Relaxed structures: amorphous SiO2/HfO2 with an oxide layer of 75% Ti and 25% Ra

Each slab has the added oxide between SiO2 below and HfO2 above. Learned potentials melted, quenched and relaxed it. DFT then relaxed only its middle, for up to 12 steps.

A slab (Hf24O110Ra2Si24Ti6), relaxed in r2SCAN:
166
Lattice="10.5 0 0 0 10.5 0 0 0 29" pbc="T T F"
O 2.867 2.865 5.22
O 5.545 3.432 5.186
O 0.218 3.483 5.182
O 0.972 0.906 5.318
O 7.656 1.917 5.255
O 0.403 8.743 5.375
O 8.999 10.304 5.375
O 10.279 6.094 5.492
O 8.203 4.44 5.591
Si 1.363 2.436 5.709
Si 7.058 3.302 5.803
Si 9.795 4.607 5.942
O 2.228 7.192 5.905
Si 0.024 10.211 5.896
Si 7.805 0.562 6.12
Si 4.264 2.882 6.066
Si 0.621 7.326 6.115
O 6.435 10.212 6.116
O 4.045 9.175 6.365
O 4.459 1.349 6.595
Si 3.308 7.849 6.914
Si 5.028 10.358 6.898
O 4.31 6.599 7.204
O 1.403 2.57 7.33
O 4.238 3.925 7.323
O 6.815 3.069 7.374
O 0.079 10.281 7.534
O 10.083 4.404 7.554
O 8.265 0.832 7.665
O 2.075 5.135 7.735
O 0.199 7.421 7.7
Si 3.682 5.298 7.957
Si 1.043 3.939 8.13
O 2.537 8.238 8.302
O 5.268 10.115 8.477
Si 9.358 0.05 8.586
Si 6.849 3.479 8.911
O 8.515 9.199 8.906
Si 1.15 7.734 8.979
O 6.761 5.081 9.14
O 4.268 5.606 9.444
O 6.616 7.483 9.494
O 1.2 3.51 9.697
O 5.692 2.776 9.808
O 8.106 3.015 9.832
O 9.771 0.849 9.908
Si 5.784 6.125 9.862
O 1.418 6.458 9.966
O 0.469 8.801 9.999
Si 5.013 9.843 10.042
Si 7.573 8.648 10.083
O 4.295 8.423 10.425
O 6.542 9.8 10.646
O 4.092 0.476 10.707
Ti 6.936 2.528 11.207
O 8.623 8.213 11.246
Si 1.409 3.254 11.292
Si 10.194 8.609 11.443
Si 9.746 1.03 11.522
O 5.503 6.312 11.498
Si 1.544 6.335 11.589
O 2.753 2.448 11.782
Si 4.41 7.539 11.793
O 0.207 2.3 11.888
O 1.363 4.753 11.968
O 8.232 1.337 12.072
Si 3.965 1.377 12.05
O 2.966 6.907 12.121
O 10.271 10.096 12.135
O 0.422 7.367 12.203
O 5.386 2.074 12.349
O 7.173 3.769 12.496
O 5.006 8.512 12.922
O 3.765 0.337 13.341
Ti 5.928 4.764 13.64
O 4.101 4.936 13.902
Si 4.979 9.819 13.904
Hf 7.24 1.949 14.018
O 6.301 0.194 14.113
O 6.951 6.033 14.264
O 8.809 1.686 14.916
O 6.441 3.6 15.008
O 1.156 5.454 15.388
O 4.703 9.154 15.354
Ra 0.435 2.75 15.571
Hf 3.197 5.39 15.642
Ti 7.123 5.452 16.123
O 5.194 5.876 16.079
O 8.913 4.74 16.332
Ti 5.153 7.714 16.48
O 3.274 7.249 16.583
O 9.744 7.528 16.586
O 2.999 3.751 16.692
Ti 10.462 5.979 16.727
O 7.067 7.316 16.74
Ra 3.606 0.386 17.262
O 6.808 4.959 17.927
O 10.144 2.746 18.137
O 1.379 6.144 18.065
O 4.816 8.555 18.116
O 4.921 2.373 18.33
Hf 8.467 7.787 18.263
O 7.245 9.529 18.385
O 7.665 1.944 18.55
O 9.408 5.802 18.531
O 9.692 9.419 18.474
Hf 8.48 3.911 18.609
Hf 3.384 3.634 18.702
O 4.162 5.601 18.66
Hf 3.055 7.398 18.73
O 2.107 9.235 18.656
O 2.229 1.894 18.866
Ti 8.412 0.337 19.09
O 7.01 7.256 19.664
Hf 0.637 2.431 19.847
Hf 5.835 5.577 19.829
Hf 6.019 2.122 19.947
O 1.778 4.168 19.93
Hf 0.483 5.776 19.914
Hf 0.594 9.094 19.921
Hf 5.856 9.12 19.92
O 7.107 3.941 20.146
O 4.745 0.335 20.238
O 10.08 0.557 20.288
O 1.758 7.336 20.302
O 9.734 7.565 20.294
O 4.598 3.804 20.422
O 9.74 3.987 20.364
O 4.524 7.517 20.391
O 7.304 0.328 20.485
O 0.485 2.196 22.031
O 5.734 2.195 22.029
O 0.487 5.697 22.032
O 5.737 5.697 22.032
O 0.486 9.196 22.031
O 5.736 9.195 22.032
O 3.207 2.194 22.226
O 8.458 2.193 22.225
O 3.207 5.692 22.227
O 8.458 5.693 22.227
O 3.208 9.191 22.227
O 8.457 9.193 22.227
Hf 4.321 0.443 22.514
Hf 9.571 0.443 22.514
Hf 4.321 3.942 22.515
Hf 9.573 3.942 22.515
Hf 4.322 7.443 22.516
Hf 9.572 7.444 22.515
Hf 1.736 2.192 23.615
Hf 6.985 2.192 23.615
Hf 1.736 5.691 23.617
Hf 6.986 5.691 23.616
Hf 1.736 9.19 23.616
Hf 6.986 9.191 23.615
O 0.44 0.445 23.988
O 2.881 0.441 24.037
O 5.689 0.447 23.988
O 8.131 0.441 24.038
O 0.439 3.945 23.989
O 2.882 3.942 24.041
O 5.69 3.945 23.987
O 8.132 3.941 24.039
O 0.439 7.447 23.991
O 2.88 7.439 24.04
O 5.689 7.446 23.99
O 8.13 7.441 24.039

A slab (Hf24O110Ra2Si24Ti6), relaxed in r2SCAN:
166
Lattice="10.5 0 0 0 10.5 0 0 0 29" pbc="T T F"
O 1.528 5.65 5.291
O 10.086 7.745 5.39
O 4.692 8.739 5.431
O 2.846 0.21 5.539
O 2.357 2.89 5.492
O 7.409 8.107 5.478
O 0.362 1.265 5.566
O 3.949 4.829 5.916
O 2.122 8.178 5.91
Si 2.369 4.428 6.045
Si 0.961 7.053 5.972
O 8.904 10.155 5.96
Si 1.901 1.433 6.054
Si 8.849 8.543 6.111
Si 3.306 9.261 6.138
O 8.444 2.309 6.191
O 6.804 4.389 6.204
Si 5.981 8.136 6.242
Si 9.491 1.085 6.411
Si 5.364 5.053 6.685
O 5.612 6.641 6.725
Si 8.04 3.655 7.015
O 9.398 4.539 7.267
O 1.598 4.3 7.501
O 0.579 6.617 7.489
O 6.166 9.104 7.55
O 1.927 1.31 7.687
O 8.875 8.168 7.685
O 3.611 9.394 7.737
O 9.86 1.13 7.999
Si 0.256 5.11 8.005
O 5.057 4.369 8.116
O 7.438 3.297 8.492
Si 4.966 9.235 8.629
Si 0.757 1.27 8.803
Si 6.212 4.172 9.249
O 4.865 7.756 9.267
Si 8.828 7.75 9.29
O 0.453 4.918 9.571
O 1.072 10.422 9.651
O 5.118 10.415 9.737
O 8.918 6.184 9.758
O 0.776 2.406 9.908
O 6.334 5.641 9.998
O 7.371 8.104 9.982
O 10.121 8.394 10.006
Si 6.011 7.224 10.292
O 5.691 3.207 10.424
O 3.196 1.513 10.561
Si 0.925 9.138 10.597
Si 9.91 5.29 10.738
O 2.371 8.404 10.718
Si 4.37 0.523 11.038
Si 1.882 2.313 11.073
O 2.241 3.831 11.382
O 9.307 4.018 11.505
O 3.351 6.239 11.526
O 5.268 7.696 11.682
Si 3.566 7.902 11.786
O 0.205 6.183 11.86
Si 5.565 3.072 12.011
O 5.239 1.451 12.128
O 0.536 9.586 12.134
O 3.982 9.875 12.108
Si 3.041 4.881 12.276
O 1.306 1.565 12.381
O 4.43 4.056 12.691
O 9.212 1.052 12.783
O 6.907 3.44 12.837
Si 0.209 0.49 12.943
O 2.97 8.041 13.334
Hf 9.2 3.121 13.367
Si 0.535 5.848 13.426
O 2.09 5.238 13.565
Ti 4.592 0.132 13.995
O 9.967 4.846 14.038
O 0.443 7.246 14.241
Ti 1.548 8.644 14.343
O 0.598 10.34 14.437
O 0.008 2.274 14.618
Ti 6.646 4.113 14.638
O 5.392 9.311 14.691
O 5.627 1.473 14.775
O 7.011 5.905 14.795
O 3.146 0.786 15.012
O 8.05 3.177 15.108
Ra 7.927 0.231 15.366
Ra 4.28 6.636 15.428
O 5.148 4.007 15.598
Hf 1.181 1.377 15.923
O 2.254 8.504 15.934
Hf 4.306 2.288 16.122
O 2.437 2.979 16.198
Ti 7.849 6.605 16.306
O 8.854 8.11 16.287
O 9.929 0.096 17.318
O 6.585 7.233 17.399
O 0.317 2.512 17.546
O 8.074 5.201 17.459
O 1.912 0.388 17.561
O 3.493 5.115 17.64
O 4.156 7.678 17.847
O 7.611 2.224 17.857
O 0.398 5.06 17.948
O 7.365 9.734 17.949
O 4.258 10.04 17.908
O 0.502 8.172 18.006
Hf 2.466 8.877 17.989
Ti 9.332 8.945 17.953
O 4.501 2.287 18.05
Hf 2.029 3.844 18.112
Hf 9.145 3.532 18.196
Ti 5.697 8.864 18.416
Hf 0.505 0.962 19.148
O 8.991 7.437 19.203
Hf 7.682 0.838 19.273
Hf 3.78 0.951 19.307
Hf 3.948 6.177 19.279
Hf 7.342 6.177 19.311
Hf 0.416 6.51 19.334
O 2.135 2.257 19.438
O 2.264 7.424 19.472
O 9.367 2.15 19.653
O 5.707 5.04 19.72
O 9.32 10.092 19.718
O 9.027 4.88 19.789
O 2.223 4.96 19.836
O 5.829 7.689 19.766
O 2.179 10.113 19.793
O 5.756 10.494 19.775
O 0.461 0.865 21.427
O 3.962 0.864 21.429
O 7.464 0.867 21.428
O 0.464 6.114 21.426
O 3.963 6.114 21.424
O 7.463 6.116 21.426
O 0.467 3.588 21.623
O 3.965 3.587 21.623
O 7.465 3.589 21.622
O 0.469 8.839 21.624
O 3.965 8.838 21.624
O 7.465 8.839 21.623
Hf 2.216 4.702 21.911
Hf 5.715 4.703 21.91
Hf 9.216 4.703 21.909
Hf 2.218 9.953 21.914
Hf 5.715 9.953 21.913
Hf 9.217 9.953 21.911
Hf 0.466 2.116 23.012
Hf 3.965 2.117 23.013
Hf 7.466 2.117 23.012
Hf 0.466 7.366 23.011
Hf 3.965 7.365 23.011
Hf 7.464 7.367 23.01
O 2.213 0.825 23.383
O 5.715 0.824 23.383
O 9.216 0.821 23.384
O 2.216 3.265 23.441
O 5.716 3.265 23.438
O 9.216 3.262 23.434
O 2.217 6.074 23.38
O 5.713 6.073 23.381
O 9.214 6.071 23.381
O 2.216 8.514 23.442
O 5.715 8.514 23.439
O 9.216 8.511 23.434

A slab (Hf24O110Ra2Si24Ti6), relaxed in r2SCAN:
166
Lattice="10.5 0 0 0 10.5 0 0 0 29" pbc="T T F"
O 2.196 9.582 5.145
O 3.457 1.497 5.284
O 4.907 9.695 5.303
O 2.229 6.995 5.43
O 3.56 4.339 5.527
O 10.252 8.343 5.66
Si 3.481 10.419 5.715
Si 1.383 8.343 5.864
O 7.583 8.795 5.915
Si 3.714 2.834 6.214
Si 2.72 5.62 6.194
O 10.402 2.577 6.425
Si 6.082 9.27 6.38
O 9.355 0.16 6.5
O 1.267 4.969 6.514
Si 9.071 9.065 6.571
O 5.261 2.635 6.734
O 6.335 0.138 7.195
Si 0.986 3.529 7.188
O 5.471 8.047 7.244
Si 9.438 1.567 7.281
O 2.467 2.821 7.311
O 7.912 2.169 7.434
O 3.667 6.087 7.44
O 3.37 10.364 7.355
O 1.453 8.596 7.47
Si 6.341 1.71 7.55
O 9.073 8.654 8.159
Si 4.519 7.212 8.252
Si 2.511 9.425 8.373
O 0.241 3.894 8.562
O 10.253 1.353 8.675
O 9.43 6.233 8.9
O 3.45 8.221 8.963
O 5.92 1.738 9.089
O 5.367 6.346 9.327
Si 9.347 7.754 9.441
O 1.686 10.281 9.475
Si 10.255 4.996 9.6
Si 0.347 0.601 9.979
O 0.272 8.111 10.207
O 4.983 3.79 10.328
O 1.053 5.731 10.306
Si 5.745 2.36 10.54
O 9.214 4.233 10.545
Si 5.429 5.337 10.596
O 8.27 8.123 10.616
O 9.567 10.343 10.616
O 0.835 1.507 11.212
Si 1.077 7.114 11.157
O 7.137 2.636 11.304
O 6.901 5.359 11.264
O 5.038 1.164 11.431
Si 8.637 9.427 11.557
O 4.476 5.901 11.735
O 2.531 7.58 11.679
Ti 8.03 4.127 11.897
O 7.315 10.276 11.938
O 0.785 3.919 11.996
Si 5.899 0.302 12.509
Si 0.63 2.407 12.541
Si 3.336 6.513 12.627
O 0.333 6.791 12.621
Si 0.571 5.139 13.047
O 9.365 9.002 12.955
O 9.28 5.165 13.067
O 2.309 5.396 13.164
O 5.181 9.501 13.168
O 9.659 2.393 13.304
O 1.855 2.153 13.575
O 7.383 7.533 13.657
O 6.128 1.274 13.81
O 7.264 3.649 13.866
O 4.085 7.165 13.922
O 4.457 3.374 14.028
Ti 9.168 7.402 14.002
Ti 5.781 8.035 14.239
Si 5.937 2.834 14.41
Ti 2.64 3.608 14.618
O 0.548 4.464 14.563
Ti 9.189 3.865 14.665
Ra 8.394 0.348 15.316
Ra 3.471 0.165 15.379
O 8.513 5.56 15.432
O 5.857 6.179 15.598
O 9.423 8.145 15.561
O 2.888 5.181 15.713
O 5.796 8.818 15.82
Ti 3.826 6.59 15.864
O 6.039 2.536 15.979
O 2.524 2.647 16.047
O 2.68 8.005 16.035
O 9.264 2.851 16.089
Si 7.229 5.781 16.376
O 7.139 4.581 17.518
O 7.59 6.992 17.456
O 4.235 6.868 17.711
O 0.653 9.412 17.748
O 0.695 1.59 17.792
O 4.138 1.581 17.762
O 0.629 6.914 17.793
O 7.705 9.51 17.787
O 7.739 1.847 17.944
O 0.706 4.126 17.925
O 4.169 4.108 17.936
O 4.129 9.411 17.878
Hf 5.827 2.804 18.002
Hf 9.48 8.131 17.971
Hf 5.895 8.303 18.034
Hf 9.601 2.771 18.144
Hf 2.428 2.858 18.132
Hf 2.322 8.1 18.065
Hf 0.691 0.217 19.338
Hf 0.648 5.534 19.316
Hf 4.145 0.289 19.366
Hf 7.693 0.341 19.362
Hf 4.181 5.489 19.361
Hf 7.575 5.54 19.386
O 9.286 6.663 19.41
O 5.892 1.39 19.546
O 2.443 6.625 19.496
O 5.945 6.736 19.471
O 2.416 1.406 19.61
O 9.488 1.362 19.655
O 9.271 4.132 19.698
O 9.444 9.316 19.721
O 2.426 4.142 19.825
O 5.981 4.124 19.795
O 2.371 9.354 19.773
O 5.946 9.383 19.751
O 0.658 0.004 21.447
O 4.155 0.003 21.447
O 7.657 0.004 21.449
O 0.658 5.256 21.465
O 4.158 5.255 21.466
O 7.66 5.256 21.465
O 0.659 7.978 21.648
O 4.16 7.978 21.65
O 7.659 7.977 21.649
O 0.66 2.733 21.656
O 4.163 2.73 21.655
O 7.662 2.732 21.657
Hf 2.409 9.095 21.932
Hf 5.91 9.095 21.931
Hf 9.41 9.093 21.932
Hf 2.412 3.847 21.952
Hf 5.911 3.846 21.952
Hf 9.41 3.848 21.951
Hf 0.66 1.258 23.035
Hf 4.161 1.256 23.035
Hf 7.661 1.258 23.036
Hf 0.659 6.514 23.045
Hf 4.159 6.515 23.046
Hf 7.659 6.514 23.046
O 2.407 5.222 23.42
O 5.909 5.223 23.42
O 9.408 5.222 23.421
O 2.411 10.469 23.4
O 5.908 10.469 23.399
O 9.412 10.467 23.4
O 2.411 2.408 23.471
O 5.912 2.407 23.474
O 9.411 2.407 23.474
O 2.408 7.664 23.465
O 5.909 7.665 23.467
O 9.409 7.663 23.467

A slab (Hf24O110Ra2Si24Ti6), relaxed in r2SCAN:
166
Lattice="10.5 0 0 0 10.5 0 0 0 29" pbc="T T F"
O 2.8 1.732 5.132
O 3.78 4.45 5.226
O 2.109 9.531 5.365
O 5.702 6.305 5.481
O 2.849 6.98 5.557
Si 3.501 2.99 5.915
Si 4.111 5.93 5.876
O 8.087 7.658 5.951
Si 2.239 0.499 6.063
Si 1.842 8.138 6.206
O 0.204 7.961 6.263
O 4.866 2.257 6.405
O 8.111 5.045 6.353
Si 7.133 6.383 6.353
O 0.777 1.049 6.49
O 9.102 10.183 6.468
Si 9.228 8.556 6.72
O 8.94 2.442 6.778
Si 9.775 1.052 7.077
O 2.535 3.349 7.179
O 3.264 0.193 7.344
Si 8.142 3.76 7.378
O 4.159 5.885 7.5
O 6.579 3.515 7.656
O 2.259 8.384 7.775
Si 5.511 2.351 7.879
O 6.653 6.576 7.895
O 4.837 8.443 7.909
Si 3.508 9.333 8.238
Si 5.133 6.892 8.343
O 8.918 8.432 8.311
O 6.283 1.079 8.525
O 9.939 0.973 8.697
Si 2.794 3.078 8.748
O 4.367 2.756 8.948
O 8.663 4.085 8.889
O 1.89 1.774 9.222
Si 0.734 0.695 9.67
O 2.367 4.383 9.663
O 0.997 9.555 9.651
O 3.629 9.874 9.729
Si 8.422 8.611 9.82
O 4.873 6.807 9.914
Si 6.899 0.872 10.02
O 1.703 6.947 10.113
O 7.921 10.125 10.054
O 7.727 2.157 10.436
Si 8.466 3.58 10.44
O 7.169 7.764 10.353
O 9.677 7.94 10.623
Si 0.817 8.233 10.611
Si 2.164 5.534 10.819
O 5.606 0.736 10.988
Si 5.739 7.614 11.028
Si 4.317 10.278 11.133
O 9.86 3.378 11.232
O 0.551 0.838 11.267
O 7.506 4.549 11.316
O 4.954 8.875 11.637
O 3.481 5.642 11.75
O 0.972 5.208 11.907
O 3.164 0.446 12.037
O 1.878 2.806 12.136
O 0.977 8.308 12.213
Si 1.738 1.184 12.337
Si 0.511 3.704 12.336
O 5.872 6.672 12.329
O 8.775 9.229 12.801
Ti 7.179 5.154 12.996
Si 4.445 6.046 12.988
Ti 9.821 7.755 12.995
O 8.581 6.325 13.167
O 5.233 4.788 13.615
O 1.179 0.921 13.802
O 0.086 3.454 13.887
O 3.751 7.099 13.939
O 7.367 0.918 14.196
O 7.612 3.972 14.295
Ti 8.317 9.912 14.397
O 10.229 7.925 14.72
Ti 0.172 1.904 15.049
O 7.541 8.476 15.216
O 9.789 0.031 15.343
Ti 7.339 2.419 15.26
O 2.421 9.363 15.56
Ra 3.451 4.099 15.682
Ti 3.594 7.948 15.651
O 5.061 9.305 15.77
O 8.981 2.286 16.106
O 2.33 6.701 16.141
O 5.415 6.852 16.097
Hf 0.63 9.122 16.127
Si 6.225 8.296 16.153
O 1.374 2.101 16.27
O 5.962 2.36 16.359
Ra 9.028 5.944 16.469
O 0.36 7.881 17.657
O 6.839 8.135 17.662
O 0.676 5.111 17.822
O 0.336 10.437 17.802
O 7.186 0.192 17.894
O 3.632 2.675 17.892
O 6.915 5.348 17.928
O 3.728 7.964 17.874
O 3.76 5.373 18.033
O 3.719 0.237 18.1
Hf 8.985 1.236 18.101
Hf 5.418 1.44 18.233
Hf 2.011 6.644 18.202
Hf 5.402 6.652 18.319
Hf 1.962 1.496 18.378
O 0.02 2.415 18.624
O 7.8 2.658 18.609
Hf 3.749 4.008 19.545
Hf 0.366 4.16 19.539
Hf 7.167 4.239 19.541
Hf 0.15 9.152 19.514
Hf 3.712 9.291 19.511
Hf 7.211 9.274 19.464
O 5.472 2.906 19.606
O 8.907 8.216 19.562
O 1.936 8.126 19.679
O 2.073 2.892 19.837
O 5.477 8.126 19.771
O 5.51 0.179 19.945
O 9.027 0.233 19.897
O 9.031 5.018 19.936
O 1.926 0.16 19.961
O 2.018 5.442 19.996
O 5.421 5.43 20.032
O 0.235 4.247 21.649
O 3.735 4.246 21.646
O 7.235 4.245 21.648
O 0.234 9.496 21.646
O 3.736 9.494 21.647
O 7.235 9.495 21.647
O 0.235 1.523 21.843
O 3.735 1.522 21.842
O 7.236 1.523 21.844
O 0.236 6.774 21.84
O 3.735 6.773 21.844
O 7.237 6.772 21.844
Hf 1.984 0.41 22.129
Hf 5.485 0.409 22.131
Hf 8.984 0.411 22.131
Hf 1.985 5.66 22.132
Hf 5.485 5.66 22.132
Hf 8.986 5.66 22.131
Hf 0.236 2.996 23.232
Hf 3.735 2.996 23.23
Hf 7.235 2.997 23.232
Hf 0.236 8.245 23.23
Hf 3.736 8.246 23.231
Hf 7.237 8.245 23.231
O 1.988 4.29 23.604
O 5.481 4.29 23.605
O 8.982 4.292 23.606
O 1.984 9.54 23.602
O 5.485 9.54 23.604
O 8.984 9.54 23.604
O 1.984 1.849 23.654
O 5.485 1.85 23.655
O 8.986 1.851 23.656
O 1.984 7.099 23.656
O 5.486 7.1 23.656
O 8.988 7.099 23.656

A slab (Hf24O110Ra2Si24Ti6), relaxed in r2SCAN:
166
Lattice="10.5 0 0 0 10.5 0 0 0 30" pbc="T T F"
O 2.996 5.014 5.418
O 5.366 3.873 5.819
O 5.246 6.572 5.759
Si 4.455 5.193 6.121
O 0.257 4.085 6.383
O 7.318 8.254 6.354
Si 1.819 4.564 6.486
O 7.016 1.911 6.558
O 10.146 8.079 6.708
Si 5.887 7.631 6.844
O 3.101 0.407 6.939
O 2.465 3.141 7.007
Si 5.922 2.995 7.079
O 1.563 6.036 7.149
O 4.772 8.794 7.097
Si 8.675 8.676 7.191
O 8.685 10.321 7.24
O 2.119 8.527 7.526
Si 8.118 1.306 7.592
Si 0.922 7.451 7.588
Si 3.167 1.871 7.687
O 9.255 2.443 7.703
Si 3.418 9.474 7.672
O 4.739 2.2 7.835
Si 10.026 3.853 7.836
O 4.248 5.209 7.779
O 6.521 4.073 8.17
O 9.201 5.213 8.237
O 6.17 6.789 8.217
O 8.483 7.932 8.617
Si 5.619 5.339 8.689
O 7.323 1.287 9.007
O 0.644 3.569 8.99
O 2.486 1.594 9.143
Si 9.276 6.598 9.135
O 0.328 7.123 9.082
O 3.622 9.763 9.275
Si 1.769 3.129 10.034
Si 2.893 0.287 10.24
O 2.994 4.119 10.209
O 5.304 5.283 10.228
O 9.222 0.038 10.404
Si 7.793 0.85 10.521
O 8.734 6.242 10.615
O 1.443 10.294 10.697
O 4.067 0.982 11.069
Si 3.93 5.167 11.099
O 6.583 0.033 11.248
O 3.21 6.573 11.283
O 8.151 2.133 11.378
O 1.217 2.625 11.409
Si 10.454 10.246 11.434
O 4.383 9.049 11.802
Si 5.102 10.481 11.909
O 10.197 8.782 12.005
Si 8.451 5.787 12.169
O 8.943 4.274 12.415
O 4.415 4.588 12.511
O 6.874 5.854 12.575
O 0.035 0.781 12.655
Ti 3.351 7.78 12.727
Si 8.092 2.926 12.792
Si 1.11 1.977 12.943
O 6.535 3.291 13.001
O 2.545 1.304 13.175
O 9.348 6.697 13.168
Si 5.862 4.731 13.274
O 1.542 7.426 13.289
Si 10.474 7.843 13.298
O 5.013 0.463 13.456
O 4.321 7.056 13.929
O 8.615 2.167 14.077
O 0.704 2.966 14.099
Si 3.528 0.499 14.167
O 2.948 9.444 14.203
O 5.67 4.971 14.839
O 10.403 8.558 14.762
Ti 1.724 8.45 15.363
Ti 9.873 2.607 15.468
O 3.571 1.252 15.577
Ti 4.353 6.081 15.668
O 2.439 6.86 15.935
O 9.942 1.089 16.17
O 8.573 3.796 16.291
O 3.398 4.583 16.295
Ra 8.119 9.674 16.562
O 1.907 9.573 16.679
Ti 1.755 5.138 16.829
O 5.299 6.77 16.924
O 0.597 3.636 16.951
O 0.049 6.34 17.084
O 5.247 10.081 17.112
Hf 3.461 0.288 17.28
Ti 9.119 5.147 17.346
Ra 6.014 3.218 17.497
O 7.609 5.618 18.183
O 7.256 0.979 18.604
O 1.889 1.198 18.616
O 1.994 5.24 18.588
O 4.424 1.262 18.823
O 7.047 8.496 18.799
O 9.745 8.526 18.877
O 9.869 1.338 18.985
O 9.876 4.756 19.03
O 4.771 5.03 18.979
Hf 5.754 6.791 19.048
O 1.739 8.437 19.002
O 4.477 8.443 19.038
Hf 0.535 2.963 19.064
Hf 5.833 10.151 19.231
Hf 0.589 6.805 19.253
Hf 0.596 10.139 19.361
O 7.361 3.251 20.131
Hf 8.322 1.444 20.347
O 2.047 3.214 20.293
Hf 3.401 4.891 20.407
Hf 8.36 8.428 20.428
Hf 3.254 1.489 20.474
Hf 8.364 4.886 20.481
Hf 3.148 8.382 20.518
O 7.232 6.601 20.552
O 2.035 6.58 20.665
O 9.792 6.708 20.828
O 2.027 10.236 20.75
O 7.263 10.162 20.765
O 9.838 3.107 20.865
O 4.559 6.698 20.895
O 9.798 10.122 20.909
O 4.554 10.232 20.912
O 4.441 3.137 20.968
O 3.383 1.425 22.567
O 8.634 1.426 22.556
O 3.385 4.904 22.565
O 8.635 4.903 22.557
O 3.397 8.414 22.562
O 8.648 8.414 22.552
O 5.923 8.413 22.75
O 0.664 1.416 22.762
O 5.912 1.416 22.761
O 0.665 4.909 22.763
O 5.913 4.909 22.761
O 0.675 8.412 22.753
Hf 10.048 3.162 23.046
Hf 4.808 6.662 23.044
Hf 10.061 6.66 23.039
Hf 4.808 10.164 23.045
Hf 10.061 10.163 23.037
Hf 4.796 3.163 23.053
Hf 7.391 1.415 24.145
Hf 7.391 4.909 24.145
Hf 2.146 8.411 24.146
Hf 7.398 8.412 24.137
Hf 2.138 1.414 24.153
Hf 2.14 4.909 24.152
O 3.434 3.165 24.534
O 8.685 3.164 24.525
O 3.442 6.662 24.516
O 8.693 6.661 24.508
O 3.442 10.165 24.517
O 8.693 10.166 24.506
O 0.991 3.162 24.576
O 6.243 3.164 24.574
O 1.001 6.665 24.57
O 6.253 6.667 24.566
O 1 10.159 24.569
O 6.254 10.16 24.567
